Relaxed structures: Os(0001) on LaAlO3(10−10) (rhombohedral perovskite structure)

The metal film is strained to fit the substrate, and the learned potential PET-MAD placed it. DFT then relaxed the substrate's upper half and the film's two nearest planes, with the rest of the film rigid.

The substrate's slab alone (24 Al, 24 La and 72 O atoms), relaxed in r2SCAN+rVV10:
120
Lattice="-2.028 4.9542 0 -24.2049 -9.9083 0 0 0 29.2644" pbc="T T F"
O -21.245 -8.366 5.501
O -9.143 -3.412 5.501
O -16.99 -1.504 5.5
O -4.887 3.45 5.5
La -13.257 -5.385 6.414
La -21.306 -2.979 6.414
La -1.154 -0.43 6.414
La -9.204 1.975 6.414
O -20.53 -5.211 6.62
O -14.267 -3.25 6.619
O -8.427 -0.256 6.62
O -2.165 1.704 6.619
Al -16.201 -6.616 6.667
Al -24.27 -4.164 6.667
Al -4.099 -1.662 6.667
Al -12.167 0.79 6.667
O -24.778 -5.816 6.94
O -17.72 -5.791 6.939
O -12.676 -0.862 6.94
O -5.618 -0.837 6.939
O -23.637 -8.256 7.31
O -18.623 -3.253 7.312
O -11.534 -3.302 7.31
O -6.52 1.701 7.312
Al -19.168 -4.97 7.87
Al -13.128 -2.465 7.869
Al -7.066 -0.016 7.87
Al -1.026 2.49 7.869
La -22.152 -6.216 8.011
La -16.13 -3.669 8.011
La -10.05 -1.262 8.011
La -4.028 1.285 8.011
O -15.211 -5.984 8.05
O -23.121 -3.922 8.05
O -3.108 -1.03 8.05
O -11.018 1.033 8.05
O -19.656 -6.692 8.636
O -7.554 -1.738 8.636
O -14.684 -1.581 8.636
O -2.582 3.373 8.636
O -20.601 -4.134 8.993
O -13.562 -4.066 8.992
O -8.498 0.82 8.993
O -1.46 0.888 8.992
O -24.276 -6.815 9.473
O -18.064 -4.731 9.473
O -12.173 -1.861 9.473
O -5.961 0.223 9.473
La -23.248 -9.512 9.594
Al -14.108 -5.771 9.596
La -11.146 -4.558 9.594
Al -22.185 -3.3 9.596
La -19.222 -2.089 9.595
Al -2.006 -0.817 9.596
Al -10.082 1.654 9.596
La -7.12 2.866 9.595
O -21.715 -7.362 10.194
O -16.621 -2.546 10.194
O -9.612 -2.408 10.194
O -4.518 2.408 10.194
O -15.58 -4.996 10.493
O -22.691 -4.886 10.493
O -3.478 -0.042 10.493
O -10.588 0.069 10.493
Al -23.206 -6.616 11.062
La -20.122 -5.34 11.054
Al -17.161 -4.123 11.062
La -14.068 -2.871 11.053
Al -11.103 -1.662 11.062
La -8.02 -0.386 11.054
Al -5.059 0.831 11.062
La -1.965 2.083 11.053
O -19.253 -7.641 11.174
O -7.15 -2.687 11.174
O -15.061 -0.621 11.174
O -2.959 4.333 11.174
O -23.755 -8.322 11.652
O -11.653 -3.367 11.652
O -18.749 -3.293 11.652
O -6.646 1.661 11.652
O -24.654 -5.847 12.02
O -17.654 -5.688 12.02
O -12.552 -0.893 12.02
O -5.552 -0.734 12.02
O -22.101 -6.42 12.611
O -16.236 -3.489 12.611
O -9.999 -1.465 12.611
O -4.133 1.465 12.611
La -15.165 -6.162 12.653
La -23.212 -3.763 12.652
La -3.062 -1.208 12.653
La -11.11 1.191 12.652
Al -18.148 -7.412 12.781
Al -26.215 -4.964 12.78
Al -6.045 -2.458 12.781
Al -14.113 -0.01 12.78
O -20.727 -4.175 13.333
O -13.681 -4.126 13.333
O -8.625 0.779 13.333
O -1.579 0.828 13.333
O -19.592 -6.586 13.719
O -14.564 -1.611 13.719
O -7.489 -1.632 13.719
O -2.461 3.343 13.719
O -23.058 -9.129 14.036
Al -21.114 -5.766 13.984
O -10.955 -4.175 14.036
Al -15.073 -3.263 13.984
O -18.817 -2.229 14.036
Al -9.012 -0.812 13.984
Al -2.971 1.691 13.984
O -6.715 2.725 14.036
La -24.059 -6.998 14.245
La -18.037 -4.449 14.245
La -11.957 -2.044 14.245
La -5.935 0.505 14.245
O -22.36 -5.9 15.145
O -16.055 -4.043 15.144
O -10.257 -0.946 15.145
O -3.952 0.912 15.144

The strained film alone (88 Os atoms), relaxed in r2SCAN+rVV10:
88
Lattice="-2.028 4.9542 0 -24.2049 -9.9083 0 0 0 29.2644" pbc="T T F"
Os -21.433 -7.874 17.447
Os -24.186 -7.423 17.447
Os -16.94 -6.297 17.447
Os -19.693 -5.847 17.447
Os -22.447 -5.397 17.447
Os -25.2 -4.946 17.447
Os -12.447 -4.721 17.447
Os -15.2 -4.271 17.447
Os -17.954 -3.82 17.447
Os -20.707 -3.37 17.447
Os -7.953 -3.145 17.447
Os -10.707 -2.694 17.447
Os -13.46 -2.244 17.447
Os -16.214 -1.794 17.447
Os -6.214 -1.118 17.447
Os -8.967 -0.668 17.447
Os -11.721 -0.217 17.447
Os -1.721 0.458 17.447
Os -4.474 0.909 17.447
Os -7.228 1.359 17.447
Os -2.735 2.935 17.447
Os -5.488 3.386 17.447
Os -22.928 -8.381 19.543
Os -18.435 -6.805 19.543
Os -21.188 -6.355 19.543
Os -23.942 -5.904 19.543
Os -13.942 -5.229 19.543
Os -16.695 -4.778 19.543
Os -19.449 -4.328 19.543
Os -22.202 -3.877 19.543
Os -9.448 -3.652 19.543
Os -12.202 -3.202 19.543
Os -14.956 -2.751 19.543
Os -17.709 -2.301 19.543
Os -7.709 -1.626 19.543
Os -10.463 -1.175 19.543
Os -13.216 -0.725 19.543
Os -3.216 -0.049 19.543
Os -5.969 0.401 19.543
Os -8.723 0.852 19.543
Os -1.476 1.977 19.543
Os -4.23 2.428 19.543
Os -6.983 2.878 19.543
Os -2.49 4.455 19.543
Os -21.434 -7.884 21.697
Os -24.188 -7.433 21.697
Os -16.941 -6.307 21.697
Os -19.694 -5.857 21.697
Os -22.448 -5.407 21.697
Os -25.202 -4.956 21.697
Os -12.448 -4.731 21.697
Os -15.201 -4.281 21.697
Os -17.955 -3.83 21.697
Os -20.708 -3.38 21.697
Os -7.955 -3.155 21.697
Os -10.708 -2.704 21.697
Os -13.462 -2.254 21.697
Os -16.215 -1.804 21.697
Os -6.215 -1.128 21.697
Os -8.969 -0.678 21.697
Os -11.722 -0.227 21.697
Os -1.722 0.448 21.697
Os -4.476 0.899 21.697
Os -7.229 1.349 21.697
Os -2.736 2.925 21.697
Os -5.49 3.376 21.697
Os -22.932 -8.409 23.852
Os -18.439 -6.833 23.852
Os -21.192 -6.383 23.852
Os -23.946 -5.932 23.852
Os -13.946 -5.257 23.852
Os -16.699 -4.806 23.852
Os -19.452 -4.356 23.852
Os -22.206 -3.905 23.852
Os -9.452 -3.68 23.852
Os -12.206 -3.23 23.852
Os -14.96 -2.779 23.852
Os -17.713 -2.329 23.852
Os -7.713 -1.654 23.852
Os -10.466 -1.203 23.852
Os -13.22 -0.753 23.852
Os -3.22 -0.077 23.852
Os -5.973 0.373 23.852
Os -8.727 0.824 23.852
Os -1.48 1.949 23.852
Os -4.234 2.4 23.852
Os -6.987 2.85 23.852
Os -2.494 4.427 23.852
